Relaxed point defects in Zr3N4 (I-43d)

Each is one defect in a periodic cell, named by the atoms that it adds and removes. Nearby atoms may have rearranged, and its site needn't be the most stable one. Unless it was free, the lattice is the bulk crystal's, which may come from another functional.

One interstitial C atom (CN32Zr24, charge +2), loosely relaxed in r2SCAN:
57
Lattice="-6.7775 -6.7775 0 -6.7775 0 -6.7775 0 -6.7775 -6.7775" pbc="T T T"
N -12.856 -13.111 -13.128
N -8.903 -8.016 -12.317
Zr -9.343 -10.181 -11.846
N -11.414 -11.381 -11.394
Zr -6.772 -5.054 -10.958
N -7.245 -9.727 -10.623
N -6.325 -7.229 -10.611
Zr -11.864 -9.358 -10.167
Zr -8.481 -7.623 -10.155
N -9.725 -9.715 -9.7
N -10.637 -7.225 -9.679
N -3.825 -7.279 -9.632
Zr -10.146 -11.836 -9.28
N -8.046 -12.335 -8.9
N -8.047 -5.547 -8.92
N -5.548 -4.672 -8.931
Zr -7.647 -10.172 -8.456
Zr -5.943 -6.806 -8.477
Zr -7.65 -3.414 -8.486
N -12.406 -9.013 -8.055
N -5.552 -8.942 -8.009
N -8.045 -8.04 -8.001
Zr -10.238 -8.496 -7.615
Zr -3.382 -8.484 -7.621
N -9.746 -10.609 -7.243
N -3.815 -6.317 -7.214
N -9.712 -3.849 -7.242
C -11.749 -6.591 -7.113
N -10.5 -6.245 -6.923
Zr -5.101 -10.885 -6.782
Zr -1.748 -5.976 -6.752
Zr -5.095 -4.289 -6.789
Zr -8.406 -5.912 -6.746
N -7.239 -10.66 -6.32
N -6.311 -6.324 -6.339
N -7.25 -3.873 -6.303
Zr -6.779 -1.804 -5.953
Zr -6.808 -8.475 -5.937
N -4.625 -8.938 -5.565
N -8.951 -8.037 -5.532
N -4.645 -2.134 -5.525
Zr -4.263 -6.815 -5.077
Zr -2.555 -3.422 -5.093
Zr -10.986 -6.779 -4.847
N -2.136 -5.551 -4.635
N -8.928 -5.542 -4.583
N -4.63 -4.652 -4.635
Zr -6.798 -5.047 -4.244
N -6.348 -7.299 -3.972
N -7.254 -9.733 -3.844
Zr -8.522 -7.693 -3.441
Zr -5.107 -2.576 -3.374
N -2.95 -2.954 -2.968
Zr -3.428 -5.087 -2.604
N -5.559 -4.655 -2.14
Zr -6.207 -6.884 -1.924
N -1.276 -1.267 -1.236

One interstitial C atom (CN32Zr24, charge +4), loosely relaxed in r2SCAN:
57
Lattice="-6.7775 -6.7775 0 -6.7775 0 -6.7775 0 -6.7775 -6.7775" pbc="T T T"
N -13.072 -13.107 -13.06
N -8.952 -8.016 -12.326
Zr -9.319 -10.264 -11.964
N -11.238 -11.375 -11.512
Zr -13.242 -11.594 -11.318
N -7.179 -9.677 -10.614
N -6.91 -6.791 -10.41
Zr -8.697 -8.046 -10.171
Zr -11.813 -9.263 -10.116
C -7.943 -5.923 -10.142
N -4.001 -7.237 -9.786
N -9.726 -9.828 -9.722
N -10.65 -7.302 -9.737
Zr -10.209 -11.901 -9.319
N -8.03 -12.335 -8.899
N -8.105 -5.467 -8.88
N -5.524 -4.621 -8.938
Zr -7.621 -3.333 -8.48
Zr -7.586 -10.199 -8.444
Zr -5.929 -6.812 -8.448
N -12.317 -8.922 -7.998
N -5.516 -8.931 -8.048
N -8.037 -8.049 -8.007
Zr -10.179 -8.513 -7.553
Zr -3.372 -8.444 -7.626
N -10.591 -6.323 -7.3
N -9.682 -3.84 -7.276
N -9.683 -10.631 -7.154
N -3.808 -6.332 -7.219
Zr -4.985 -10.966 -6.927
Zr -8.445 -5.984 -6.774
Zr -1.681 -5.926 -6.792
Zr -5.081 -4.272 -6.785
N -6.297 -6.345 -6.354
N -7.186 -10.632 -6.349
N -7.22 -3.858 -6.333
Zr -6.805 -1.709 -5.956
Zr -6.769 -8.494 -5.93
N -4.648 -8.935 -5.577
N -8.954 -8.017 -5.542
N -4.676 -2.086 -5.48
Zr -10.891 -6.792 -5.143
Zr -4.312 -6.839 -5.12
Zr -2.503 -3.347 -5.042
N -8.867 -5.583 -4.655
N -4.566 -4.67 -4.63
N -1.988 -5.477 -4.366
Zr -6.756 -5.073 -4.24
N -7.199 -9.678 -3.883
N -6.334 -7.221 -3.857
Zr -8.438 -7.585 -3.399
Zr -5.012 -2.607 -3.382
N -2.909 -2.935 -2.921
Zr -3.477 -5.122 -2.562
N -5.552 -4.642 -2.174
Zr -5.942 -6.801 -1.674
N -1.221 -1.232 -1.252

One interstitial C atom (CN32Zr24), loosely relaxed in r2SCAN:
57
Lattice="-6.7775 -6.7775 0 -6.7775 0 -6.7775 0 -6.7775 -6.7775" pbc="T T T"
N -13.098 -12.968 -13.297
N -8.888 -8.01 -12.309
Zr -9.311 -10.119 -11.864
N -11.431 -11.39 -11.41
Zr -6.775 -5.062 -10.961
N -6.319 -7.209 -10.665
N -7.248 -9.703 -10.604
Zr -11.884 -9.347 -10.164
Zr -8.499 -7.598 -10.159
N -9.745 -9.705 -9.721
N -3.831 -7.267 -9.61
N -10.658 -7.215 -9.65
Zr -10.165 -11.824 -9.278
N -8.063 -12.297 -8.922
N -8.054 -5.524 -8.929
N -5.557 -4.686 -8.934
Zr -7.696 -10.122 -8.45
Zr -5.956 -6.793 -8.464
Zr -7.657 -3.39 -8.458
N -12.447 -9.039 -8.096
N -5.572 -8.919 -7.995
N -8.087 -8.006 -8.001
Zr -10.342 -8.414 -7.568
Zr -3.4 -8.444 -7.627
N -9.777 -10.579 -7.257
N -3.85 -6.299 -7.197
N -9.692 -3.77 -7.225
N -10.635 -6.098 -7.028
Zr -5.114 -10.909 -6.785
C -11.841 -6.818 -6.813
Zr -8.501 -5.897 -6.775
Zr -1.693 -5.94 -6.758
Zr -5.104 -4.28 -6.774
N -6.359 -6.304 -6.353
N -7.28 -10.581 -6.323
N -7.226 -3.812 -6.292
Zr -6.665 -1.683 -5.951
Zr -6.827 -8.449 -5.929
N -4.644 -8.909 -5.555
N -8.971 -7.996 -5.529
N -4.574 -2.289 -5.443
Zr -4.267 -6.796 -5.086
Zr -2.567 -3.406 -5.087
Zr -10.857 -6.772 -4.901
N -8.923 -5.522 -4.609
N -2.154 -5.535 -4.623
N -4.654 -4.698 -4.607
Zr -6.824 -5.039 -4.246
N -6.372 -7.268 -3.948
N -7.266 -9.714 -3.84
Zr -8.504 -7.674 -3.398
Zr -5.107 -2.569 -3.374
N -2.95 -2.945 -2.949
Zr -3.446 -5.079 -2.576
N -5.563 -4.627 -2.14
Zr -6.154 -6.812 -1.877
N -1.27 -1.224 -1.248

One interstitial C atom (CN32Zr24, charge +1, atomic moments summing to 0.7 μB), loosely relaxed in r2SCAN:
57
Lattice="-6.7775 -6.7775 0 -6.7775 0 -6.7775 0 -6.7775 -6.7775" pbc="T T T"
N -12.949 -13.07 -13.201
N -8.901 -8.002 -12.3
Zr -9.344 -10.143 -11.847
N -11.429 -11.372 -11.394
Zr -6.781 -5.048 -10.953
N -7.256 -9.706 -10.609
N -6.338 -7.209 -10.625
Zr -11.884 -9.343 -10.158
Zr -8.499 -7.597 -10.145
N -9.746 -9.697 -9.705
N -10.66 -7.21 -9.665
N -3.839 -7.254 -9.635
Zr -10.159 -11.823 -9.271
N -8.055 -12.307 -8.906
N -8.058 -5.521 -8.924
N -5.558 -4.674 -8.932
Zr -5.959 -6.788 -8.469
Zr -7.669 -3.386 -8.474
Zr -7.679 -10.137 -8.45
N -12.457 -9.033 -8.072
N -5.573 -8.92 -8
N -8.071 -8.012 -7.991
Zr -3.402 -8.454 -7.622
Zr -10.298 -8.424 -7.587
N -9.772 -10.582 -7.244
N -3.829 -6.295 -7.203
N -9.697 -3.768 -7.228
C -11.74 -6.752 -6.994
N -10.555 -6.082 -7.011
Zr -5.111 -10.905 -6.788
Zr -1.718 -5.953 -6.752
Zr -8.451 -5.888 -6.76
Zr -5.105 -4.265 -6.787
N -7.259 -10.626 -6.321
N -6.334 -6.306 -6.341
N -7.26 -3.845 -6.29
Zr -6.824 -8.454 -5.93
Zr -6.763 -1.763 -5.933
N -4.644 -8.913 -5.558
N -8.988 -8.001 -5.53
N -4.642 -2.191 -5.486
Zr -4.271 -6.793 -5.082
Zr -2.576 -3.407 -5.091
Zr -10.923 -6.737 -4.887
N -8.941 -5.527 -4.587
N -2.152 -5.535 -4.631
N -4.65 -4.656 -4.625
Zr -6.814 -5.031 -4.24
N -6.371 -7.276 -3.958
N -7.275 -9.714 -3.846
Zr -8.52 -7.673 -3.42
Zr -5.117 -2.546 -3.368
N -2.964 -2.934 -2.96
Zr -3.447 -5.072 -2.583
N -5.567 -4.638 -2.134
Zr -6.185 -6.854 -1.893
N -1.287 -1.23 -1.235

One interstitial C atom (CN32Zr24, charge +3, atomic moments summing to 0.7 μB), loosely relaxed in r2SCAN:
57
Lattice="-6.7775 -6.7775 0 -6.7775 0 -6.7775 0 -6.7775 -6.7775" pbc="T T T"
N -13.093 -13.114 -13.088
N -8.939 -8.037 -12.327
Zr -9.322 -10.265 -11.953
N -11.244 -11.384 -11.493
Zr -6.513 -4.839 -11.319
N -7.17 -9.686 -10.606
N -6.894 -6.795 -10.405
Zr -8.648 -8.01 -10.17
Zr -11.812 -9.274 -10.13
C -7.936 -5.901 -10.135
N -3.987 -7.237 -9.789
N -9.729 -9.82 -9.718
N -10.637 -7.295 -9.745
Zr -10.202 -11.886 -9.328
N -8.031 -12.335 -8.895
N -5.517 -4.63 -8.923
N -8.133 -5.464 -8.83
Zr -5.918 -6.811 -8.452
Zr -7.607 -3.352 -8.511
Zr -7.597 -10.196 -8.447
N -5.504 -8.926 -8.054
N -12.308 -8.918 -8.007
N -8.035 -8.061 -8.008
Zr -10.176 -8.501 -7.559
Zr -3.372 -8.458 -7.627
N -10.596 -6.328 -7.287
N -9.694 -3.839 -7.265
N -3.804 -6.341 -7.214
N -9.7 -10.625 -7.149
Zr -5.003 -10.977 -6.898
Zr -8.447 -5.979 -6.78
Zr -1.699 -5.926 -6.8
Zr -5.086 -4.269 -6.779
N -7.182 -10.608 -6.372
N -6.304 -6.346 -6.356
N -7.222 -3.857 -6.337
Zr -6.804 -1.714 -5.981
Zr -6.769 -8.489 -5.936
N -4.645 -8.93 -5.568
N -8.941 -8.024 -5.535
N -4.683 -2.079 -5.48
Zr -10.884 -6.785 -5.141
Zr -4.301 -6.831 -5.114
Zr -2.497 -3.354 -5.044
N -8.87 -5.584 -4.637
N -4.59 -4.667 -4.638
N -1.993 -5.456 -4.399
Zr -6.764 -5.073 -4.242
N -7.196 -9.672 -3.878
N -6.332 -7.215 -3.856
Zr -8.438 -7.591 -3.393
Zr -5.013 -2.611 -3.393
N -2.911 -2.947 -2.924
Zr -3.468 -5.131 -2.555
N -5.543 -4.646 -2.167
Zr -5.941 -6.799 -1.675
N -1.224 -1.239 -1.256
